Relaxed crystal structures

BaCaS2 (R-3m), relaxed in r2SCAN+rVV10:
{"group": "R-3m", "cell": {"a": 4.254, "c": 21.04}, "sites": [["Ba", "3a", 0, 0, 0], ["Ca", "3b", 0, 0, 0.5], ["S", "6c", 0, 0, 0.2408]]}

KUS2 (R-3m), relaxed in r2SCAN+rVV10:
{"group": "R-3m", "cell": {"a": 4.075, "c": 22.121}, "sites": [["K", "3a", 0, 0, 0], ["U", "3b", 0, 0, 0.5], ["S", "6c", 0, 0, 0.2371]]}

KUS2 (R-3m), relaxed in r2SCANh:
{"group": "R-3m", "cell": {"a": 4.205, "c": 21.995}, "sites": [["K", "3a", 0, 0, 0], ["U", "3b", 0, 0, 0.5], ["S", "6c", 0, 0, 0.2361]]}

Sr2SeS (R-3m), relaxed in r2SCANh:
{"group": "R-3m", "cell": {"a": 4.349, "c": 21.319}, "sites": [["Se", "3a", 0, 0, 0], ["S", "3b", 0, 0, 0.5], ["Sr", "6c", 0, 0, 0.2473]]}

Sr2SeS (Fd-3m), relaxed in r2SCAN+rVV10:
{"group": "Fd-3m", "origin": 2, "cell": {"a": 12.257}, "sites": [["S", "16c", 0, 0, 0], ["Se", "16d", 0.5, 0.5, 0.5], ["Sr", "32e", 0.2473, 0.2473, 0.2473]]}

Sr2SeS (I41/amd), relaxed in r2SCAN+rVV10:
{"group": "I4_1/amd", "origin": 1, "cell": {"a": 6.136, "c": 12.251}, "sites": [["S", "4a", 0, 0, 0], ["Se", "4b", 0, 0, 0.5], ["Sr", "8e", 0, 0, 0.2448]]}
